Relaxed structures: amorphous Ge11Si6Te65S18

A learned potential made each cell by melting and quenching, and DFT then relaxed it at 0 K.

A cell of the glass, with its volume free (11 Ge, 18 S, 6 Si and 65 Te atoms), relaxed in r2SCAN+rVV10:
100
Lattice="15.1808 0 0 0 15.1808 0 0 0 15.1808" pbc="T T T"
Te 3.741 4.052 0.099
Ge 11.417 6.242 0.34
Ge 1.249 14.229 0.395
Te 1.183 5.6 0.585
Te 4.974 8.129 0.679
S 0.854 1.242 0.812
Ge 10.632 2.922 0.856
S 14.811 12.799 1.064
Te 7.846 12.733 1.172
Te 8.365 4.308 1.308
Te 7.621 8.616 1.393
S 1.62 9.743 1.432
Te 12.942 9.733 1.597
S 2.845 13.19 1.595
Te 5.265 1.001 1.999
Te 4.807 5.694 2.03
Si 1.28 11.786 2.006
Te 7.952 0.112 2.275
Te 15.008 4.2 2.624
Si 0.716 1.792 2.843
Te 11.454 6.187 2.924
Te 10.707 8.935 2.956
Te 11.675 2.676 3.262
Te 11.027 15.131 3.392
Si 1.336 9.408 3.541
Te 9.086 11.866 3.517
S 5.158 11.309 3.837
Te 8.303 3.154 3.921
S 14.501 0.774 4.103
S 2.431 1.531 4.11
Te 7.395 7.915 4.124
S 15.002 8.008 4.116
S 0.907 11.437 4.061
Te 5.589 2.784 4.189
S 3.002 8.643 4.63
Ge 7.122 10.465 4.551
Te 2.048 4.807 5.273
Si 0.953 0.78 5.5
Ge 1.426 7.326 5.584
Te 9.523 0.092 5.691
Te 12.851 12.354 5.716
Si 5.088 12.053 5.838
S 4.976 14.196 5.81
S 1.31 13.942 6.025
Te 13.628 5.022 6.304
Te 10.879 5.315 6.443
S 6.815 11.126 6.691
Te 10.515 8.951 6.809
Te 10.336 11.688 6.751
Te 14.352 10.438 7
Si 3.228 13.79 6.98
Te 7.147 6.888 7.076
S 3.43 11.656 7.119
Te 11.61 1.058 7.207
S 0.538 1.984 7.183
Te 3.526 4.592 7.658
Te 4.49 7.134 7.92
Ge 10.548 3.283 8.027
Te 1.124 7.967 8.168
Te 14.837 5.648 8.715
Te 8.114 3.188 8.922
Ge 0.776 0.545 8.965
Te 3.315 15.147 9.073
Ge 14.754 11.663 9.296
Te 10.483 8.067 9.459
Te 13.918 14.123 9.504
Te 7.775 7.478 9.738
Te 12.228 3.439 10.013
Te 9.447 14.966 10.001
S 1.653 11.585 10.119
Te 7.024 10.705 10.253
Te 5.853 13.213 10.527
Te 10.951 12.657 10.602
Te 13.226 10.234 10.914
Te 0.265 2.14 10.981
Ge 10.983 1.568 11.399
Ge 8.538 4.023 11.378
Te 0.692 8.106 11.63
Te 2.153 4.896 11.808
Te 10.368 5.919 11.887
Te 7.334 14.981 12.031
Ge 1.357 10.561 12.136
Te 6.159 4.393 12.282
Te 2.588 1.345 12.494
S 9.364 2.417 12.722
Te 6.973 9.836 12.847
Te 3.068 7.429 12.936
Te 1.234 14.163 13
Te 12.764 0.767 13.133
Te 14.271 11.413 13.179
Te 10.433 12.504 13.316
Te 15.115 4.608 13.447
Te 3.514 10.626 13.418
Te 9.709 9.828 13.519
Te 4.991 0.029 13.99
Te 9.073 6.644 14.24
Te 6.211 2.528 14.605
Te 13.054 8.043 14.553
S 12.065 4.194 14.836
Te 10.786 0.446 15.043

A cell of the glass, with its volume free (11 Ge, 18 S, 6 Si and 65 Te atoms), relaxed in r2SCAN+rVV10:
100
Lattice="15.0634 0 0 0 15.0634 0 0 0 15.0634" pbc="T T T"
Ge 12.204 8.138 0.126
S 14.303 8.967 0.101
Te 5.234 11.687 0.152
Te 4.967 14.386 0.624
Te 3.149 7.234 0.749
Te 10.247 14.305 0.792
Te 4.267 3.186 1.376
Te 1.616 11.482 1.44
Te 9.196 6.734 1.487
Te 12.858 0.019 1.606
Te 0.095 4.208 1.717
Ge 2.543 5.042 2.136
Te 1.161 0.771 2.252
Te 10.985 8.595 2.378
S 12.906 11.413 2.381
Te 11.366 4.199 2.582
Te 3.764 8.94 2.804
Ge 14.867 10.615 3.097
Te 6.344 14.176 3.095
Te 2.352 13.442 3.217
Te 7.503 1.583 3.252
Te 5.792 7.054 3.331
Te 9.734 13.319 3.507
S 14.839 8.42 3.713
Te 12.376 1.737 3.771
Ge 12.031 12.367 4.248
Te 5.399 2.975 4.45
Te 8.078 10.334 4.619
Te 9.589 3.972 4.748
Te 2.756 5.445 4.701
Te 13.611 14.264 5.105
S 0.376 11.321 5.151
Te 0.165 4.853 5.341
Te 4.122 0.419 5.649
Si 0.335 9.246 5.598
S 11.847 10.534 5.568
Te 5.582 11.716 5.638
Te 6.841 7.782 5.72
Te 9.886 6.37 6.099
S 2.186 8.641 6.482
Ge 9.853 10.811 6.501
Te 0.323 2.33 6.657
Te 7.265 2.972 7.035
Te 3.204 13.035 7.036
Te 11.531 1.8 7.164
S 14.104 8.836 7.244
S 9.803 12.923 7.323
Te 5.644 5.26 7.351
Te 2.909 2.146 7.47
Te 12.208 5.896 7.536
S 9.578 9.123 7.986
Te 14.416 13.77 8.018
Si 0.903 8.424 8.182
Te 6.254 10.734 8.275
Ge 11.206 3.867 8.757
Te 6.851 14.574 8.931
Ge 12.681 0.362 8.993
Ge 4.94 12.835 9.004
S 0.704 6.53 9.069
Te 4.553 7.755 9.08
S 12.157 11.065 9.269
Si 10.641 12.578 9.274
Te 8.671 3.502 9.509
S 1.579 9.905 9.577
Te 6.83 5.974 9.728
Si 10.4 9.952 9.794
Te 5.673 1.589 10.25
S 11.059 14.399 10.236
Ge 2.631 6.43 10.258
Te 2.78 3.91 10.547
S 9.217 11.58 10.516
Te 14.126 1.563 10.909
Te 15.041 13.605 10.865
Te 12.54 3.948 10.987
Te 2.427 14.83 10.994
Te 10.413 8.062 11.412
Te 5.966 9.947 11.449
Te 3.978 12.431 11.382
Si 1.061 9.07 11.485
S 14.094 8.43 11.637
S 2.411 7.603 12.192
Te 4.951 4.669 12.342
Te 7.947 14 12.8
S 1.035 10.694 12.892
Te 5.854 0.689 13.013
Te 8.963 4.77 13.062
S 12.514 11.211 13.087
Si 14.161 9.864 13.233
Ge 6.946 11.602 13.2
Te 10.792 0.867 13.259
Ge 11 9.566 13.502
Te 3.125 3.003 13.894
Te 13.57 1.102 14.018
Te 15.041 5.134 14.157
Te 12.341 5.655 14.376
Te 1.475 0.324 14.648
Te 9.318 2.592 14.733
Te 6.761 5.183 14.708
Te 7.533 8.115 14.68
Te 8.985 10.708 14.794

A cell of the glass, with its volume free (11 Ge, 18 S, 6 Si and 65 Te atoms), relaxed in r2SCAN+rVV10:
100
Lattice="15.1078 0 0 0 15.1078 0 0 0 15.1078" pbc="T T T"
S 6.859 8.657 0.095
S 3.563 9.639 0.194
Te 14.639 9.695 0.306
Si 5.344 4.391 0.386
Te 14.523 6.95 0.413
S 2.611 0.868 0.576
Si 3.034 11.627 0.794
Te 10.57 6.65 0.973
Te 9.949 2.68 1.089
S 7.157 5.276 1.063
S 4.679 12.922 1.192
Si 4.222 2.003 1.297
S 3.82 4.052 1.818
Te 13.999 3.973 2.036
Te 14.53 14.253 1.963
Te 8.539 0.505 2.214
Ge 3.311 14.471 2.2
Te 9.147 11.388 2.271
Te 11.405 12.999 2.25
Te 12.827 9.099 2.47
S 1.803 11.401 2.486
S 4.885 0.865 2.967
Te 9.076 7.093 3.263
Te 1.541 7.159 3.263
Ge 1.462 13.427 3.648
Te 13.531 0.937 3.807
Te 11.814 4.219 3.929
Te 0.795 4.535 3.906
Te 7.497 12.938 3.864
Te 5.131 9.781 4.366
Te 14.211 10.323 4.482
Te 9.722 1.194 4.646
Te 10.884 8.3 4.915
Te 11.983 12.072 4.985
S 4.306 13.342 5.273
Te 2.462 1.628 5.424
Te 6.082 5.9 5.612
Te 12.555 6.114 5.657
Te 13.555 14.276 5.939
Te 1.864 7.631 5.968
Ge 4.508 7.901 6.013
Te 7.497 2.291 6.086
Ge 4.036 11.305 6.139
Te 9.077 13.435 6.146
Te 1.502 10.953 6.723
Ge 3.356 14.699 6.831
Te 0.232 1.98 7.046
Te 8.588 10.826 7.237
Te 11.623 2.241 7.263
Ge 9.19 2.73 8.039
Te 12.737 11.653 8.097
Ge 6.817 5.752 8.165
S 4.957 11.075 8.184
Te 1.56 13.353 8.168
Ge 4.704 8.852 8.284
Te 5.395 0.015 8.441
Te 5.48 3.53 8.527
Te 9.325 5.26 8.529
Te 1.443 4.52 8.582
Ge 10.463 10.84 9.003
Te 10.897 14.428 8.984
S 2.759 8.165 9.162
Te 14.646 8.296 9.386
Te 6.663 7.885 9.624
Te 1.75 2.002 9.674
Te 12.824 2.354 9.803
Te 8.702 0.999 9.946
Te 13.612 4.957 10.14
Te 10.507 8.445 10.065
Ge 1.523 9.974 10.223
Te 4.244 13.718 10.531
Te 3.022 5.641 10.755
Te 10.054 12.605 10.93
Te 6.104 2.955 11.121
Te 14.945 14.469 11.204
Te 12.851 8.757 11.446
Te 13.793 11.821 11.503
Te 6.736 13.686 11.81
Te 3.308 3.135 11.978
S 4.503 10.563 11.989
S 7.966 10.248 12.237
Te 12.012 5.382 12.535
S 1.483 9.121 12.479
S 8.078 6.676 12.928
Te 0.913 6.228 13.238
Si 2.93 10.373 13.386
Ge 6.2 11.413 13.412
Te 13.024 3.006 13.461
Te 9.392 1.825 13.596
Si 8.312 8.705 13.614
Te 14.667 0.074 13.832
Te 11.883 14.59 13.879
S 4.81 5.87 14.043
Te 0.634 3.614 14.066
Te 12.764 11.906 14.088
S 2.087 12.243 14.057
Te 8.577 14.382 14.279
Si 6.734 6.633 14.577
Te 10.603 9.009 14.618
S 5.704 2.38 14.878

A cell of the glass, with its volume free (11 Ge, 18 S, 6 Si and 65 Te atoms), relaxed in r2SCAN+rVV10:
100
Lattice="15.1092 0 0 0 15.1092 0 0 0 15.1092" pbc="T T T"
Te 7.064 0.21 0.04
Ge 2.757 4.087 0.184
Te 0.354 3.064 0.363
Te 10.71 12.109 0.351
Te 4.386 0.712 0.451
Te 8.222 2.618 0.777
Te 3.305 10.425 0.828
S 9.69 5.738 1.003
Ge 8.842 7.835 1.036
Te 11.878 1.034 1.39
Te 15.057 13.689 1.637
Te 6.407 7.953 1.972
Te 14.667 11 2.238
Te 10.39 9.48 2.373
Te 4.015 4.372 2.527
Te 2.961 8.119 2.512
Te 9.172 13.238 2.46
Te 14.937 4.65 2.59
Te 12.634 7.953 2.768
Te 9.834 2.12 2.948
Te 4.037 13.345 3.211
S 1.739 1.301 3.315
Te 13.225 14.734 3.596
Te 5.75 2.069 3.829
Ge 1.84 3.494 3.751
Ge 3.637 0.531 4.241
Te 8.932 6.583 4.419
Te 10.868 12.676 4.518
Te 4.188 8.686 4.894
Te 12.757 8.743 5.427
Te 5.824 12.768 5.5
Te 7.125 0.162 5.561
Te 8.874 10.714 5.594
Te 0.235 6.29 5.685
Ge 10.15 8.377 5.895
Te 14.862 13.662 5.956
Te 11.826 1.645 6.162
Te 1.76 4.034 6.284
Te 8.1 4.749 6.35
Te 5.266 4.836 6.274
Ge 2.039 8.147 6.297
Te 0.685 10.406 6.289
Te 11.427 4.42 6.701
Te 3.08 0.746 6.759
S 6.343 8.611 7.529
Te 12.661 13.271 7.503
Ge 5.539 0.848 7.639
Te 2.764 11.455 7.737
Te 7.793 12.223 7.833
Ge 4.935 6.836 7.919
Te 14.468 1.609 8.105
Te 9.827 1.006 8.187
Te 10.122 7.232 8.232
S 2.811 7.433 8.296
Te 6.283 2.956 8.936
Ge 10.772 3.306 9.013
Te 12.572 8.266 8.982
S 14.312 5.226 9.467
Te 5.92 14.116 9.463
Te 1.798 2.136 9.623
Te 11.849 10.828 9.551
Si 6.404 8.57 9.651
Ge 13.187 3.272 9.767
S 9.302 4.689 9.999
S 5.683 6.581 10.026
Te 13.236 14.672 9.976
Te 1.348 11.817 10.095
S 5.276 10.202 10.492
Te 7.771 0.964 10.623
Te 0.252 9.394 10.789
S 8.121 8.814 10.909
Te 2.705 15.036 10.904
Si 14.997 4.853 11.459
S 2.029 4.809 11.583
Te 9.199 13.27 11.663
Te 13.3 12.441 11.837
S 13.889 3.088 11.916
S 10.107 2.057 11.956
Si 9.655 4.065 12.015
Te 2.596 8.648 12.089
Si 6.508 9.593 12.131
Te 10.925 10.902 12.568
S 14.654 6.405 12.878
Si 1.689 6.472 12.893
S 11.184 5.26 12.958
S 7.949 4.848 13.065
Te 1.041 0.398 13.155
Te 13.139 14.989 13.223
S 5.491 8.065 13.25
Te 3.939 12.369 13.535
Te 4.158 2.693 13.639
S 9.111 8.092 13.915
Te 7.059 11.258 13.938
Te 1.228 12.788 13.87
Si 9.495 5.99 14
Te 10.224 14.515 13.978
Te 12.44 8.935 14.153
S 2.676 6.293 14.762
Te 14.953 9.773 14.884
Ge 5.56 9.407 15.096

A cell of the glass, with its volume free (11 Ge, 18 S, 6 Si and 65 Te atoms), relaxed in r2SCAN+rVV10:
100
Lattice="15.0222 0 0 0 15.0222 0 0 0 15.0222" pbc="T T T"
Te 10.057 7.664 0.175
Si 4.279 12.44 0.243
Te 8.371 3.958 0.287
Te 12.335 6.126 0.335
Te 11.851 10.225 0.319
S 3.495 10.451 0.327
S 6.45 8.309 0.393
S 2.67 1.816 0.572
Te 12.232 2.106 0.881
Ge 4.394 0.547 1.209
Ge 11.598 14.481 1.338
S 3.7 5.109 1.417
Te 9.005 14.573 1.502
S 0.222 5.819 1.93
Te 0.003 9.786 1.918
S 3.825 13.539 2.022
Si 3.458 3.104 2.104
S 5.171 1.994 2.734
Si 2.111 5.43 2.827
Te 10.442 2.8 2.993
Te 9.566 7.417 2.975
Te 10.367 11.484 3.012
Te 14.831 0.769 3.124
Ge 0.254 7.608 3.311
Te 12.963 13.749 3.414
Te 11.434 5.434 3.539
Te 6.417 10.188 3.634
S 2.142 3.488 3.735
Te 1.174 11.483 3.895
S 2.35 7.133 4.065
Te 6.574 12.857 4.177
Te 9.261 13.542 4.58
Te 5.814 5.074 4.73
Te 13.488 7.378 5.204
Te 12.138 10.536 5.15
Te 14.28 4.727 5.602
Te 3.177 0.817 5.846
Te 11.541 1.248 5.929
Te 5.203 9.254 5.934
Te 0.191 1.39 5.958
Te 9.08 6.991 6.073
Te 1.391 9.904 6.118
Te 6.128 0.749 6.239
Te 2.991 13.126 6.242
Ge 6.475 6.998 6.354
Te 9.244 2.59 6.766
Te 14.513 13.628 6.906
Te 6.05 3.468 7.038
Te 10.364 11.084 7.34
Te 14.147 10.656 7.565
Ge 9.588 8.673 7.99
Te 12.002 14.365 7.987
Ge 15.007 5.101 8.108
Te 6.814 12.95 8.183
Te 2.509 4.39 8.36
Te 10.145 4.447 8.652
Te 6.167 6.272 8.814
Te 1.975 12.847 8.866
Te 0.969 1.779 8.995
Te 2.91 7.239 8.987
Te 0.108 7.516 9.126
Te 11.518 7.511 9.339
Te 4.71 1.265 9.351
Te 7.427 8.998 9.449
Te 13.707 3.256 9.455
Te 3.626 10.778 9.74
Te 8.621 11.635 9.865
Ge 6.747 14.812 9.964
Te 9.334 0.45 10.054
Ge 9.424 2.988 10.692
Te 13.375 0.051 11.021
Te 12.965 11.146 11.014
S 7.315 3.404 11.361
Te 10.892 9.322 11.5
S 6.264 13.648 11.84
Te 1.938 11.206 11.875
Te 3.956 1.845 11.991
Te 1.806 5.134 12.204
S 10.926 3.462 12.3
Te 11.447 13.202 12.318
S 8.173 6.946 12.398
Te 0.199 9.051 12.488
S 5.475 9.276 12.522
Te 13.034 6.549 12.647
Ge 7.469 4.866 13.042
Si 5.001 14.855 13.03
Te 14.528 4.247 13.414
S 5.364 5.65 13.358
Si 6.368 7.531 13.38
Te 14.569 0.799 13.465
Te 9.205 0.082 13.677
Te 2.074 7.369 13.707
S 3.379 13.625 13.704
Te 9.652 11.024 13.794
Ge 10.157 2.44 14.15
Si 5.442 9.981 14.555
Te 0.062 13.306 14.575
S 6.079 0.437 14.785
Ge 12.563 12.801 14.766
S 6.324 11.904 14.883

A cell of the glass, with its volume free (11 Ge, 18 S, 6 Si and 65 Te atoms), relaxed in r2SCAN+rVV10:
100
Lattice="15.0783 0 0 0 15.0783 0 0 0 15.0783" pbc="T T T"
S 3.948 9.987 0.105
Si 2.432 11.47 0.323
Te 7.337 12.647 0.305
Te 14.672 14.9 0.332
S 12.519 10.503 0.706
Te 6.494 6.826 1.427
S 9.497 9.502 1.45
Ge 7.642 4.519 1.476
Te 1.255 7.474 1.473
Te 10.25 4.186 1.631
Te 4.653 0.396 2.026
Ge 3.072 9.252 2.097
Si 11.058 10.762 2.215
Te 2.173 2.915 2.274
Te 12.561 7.105 2.316
S 2.03 11.245 2.402
S 10.504 12.807 2.37
Te 8.791 0.58 2.844
Te 14.968 4.406 2.847
Te 6.418 11.974 2.758
Te 14.661 8.472 3.479
Ge 6.463 1.41 3.645
Te 6.273 3.989 3.658
Te 13.688 2.148 3.826
Te 14.459 12.38 4.012
Te 4.595 8.709 4.063
Te 1.296 14.395 4.088
S 11.598 10.405 4.25
Ge 7.792 13.677 4.276
Si 10.895 12.448 4.436
Te 9.356 5.618 4.667
Te 12.105 5.938 4.814
Te 8.43 8.197 4.816
Te 3.38 5.9 5.05
Te 3.443 3 5.444
Te 12.607 13.984 5.354
S 9.25 12.703 5.73
Te 3.745 12.407 5.779
Te 6.336 0.11 5.937
Te 10.116 2.136 5.928
Te 2.17 10.092 6.084
Te 6.006 10.883 6.399
Te 14.385 2.254 6.471
Te 1.172 6.587 6.572
Te 1.361 15.07 6.715
Te 15.002 11.243 7.222
Te 11.876 3.645 7.404
Te 7.933 8.311 7.503
Te 7.983 2.675 7.653
Te 5.716 6.569 7.676
Te 11.564 11.053 8.001
Te 4.317 3.114 8.101
Te 13.216 7.259 8.074
S 2.026 7.135 8.81
Te 6.759 12.345 8.764
Te 3.92 0.293 8.911
Te 9.331 4.789 8.976
Te 13.513 14.765 9.104
Te 3.995 12.146 9.374
Ge 12.136 9.098 9.556
Ge 7.049 5.941 9.83
Te 9.824 12.477 9.78
Te 13.635 5.397 10.015
Te 0.632 11.058 9.954
Te 11.035 14.995 10.243
Ge 1.145 5.764 10.382
S 10.37 7.991 10.561
Te 2.35 3.465 10.726
Te 7.269 8.438 10.85
Ge 14.566 13.209 10.953
Te 4.478 8.623 11.197
Te 7.188 1.227 11.439
S 6.009 4.667 11.391
Te 4.493 0.726 11.584
S 13.114 9.475 11.555
Te 7.861 13.661 11.786
Te 13.396 2.016 11.943
Te 4.418 11.242 11.981
S 1.252 14.192 12.002
Te 9.836 4.023 12.193
Si 11.235 8.833 12.302
Te 1.111 7.124 12.642
S 13.003 12.915 12.554
Ge 7.536 4.929 13.065
Te 1.286 2.95 13.25
S 10.101 10.429 13.166
Ge 12.905 14.986 13.505
Te 3.575 6.653 13.716
Te 7.437 7.418 13.953
S 11.474 7.608 14.039
Si 1.037 13.42 13.973
S 0.7 11.304 14.145
Te 13.223 3.601 14.224
Ge 10.707 2.968 14.446
Te 10.526 0.333 14.505
S 6.938 3.474 14.669
Te 6.231 0.137 14.916
Te 3.307 3.974 14.938
Si 10.864 9.466 14.9
S 2.982 13.462 14.888
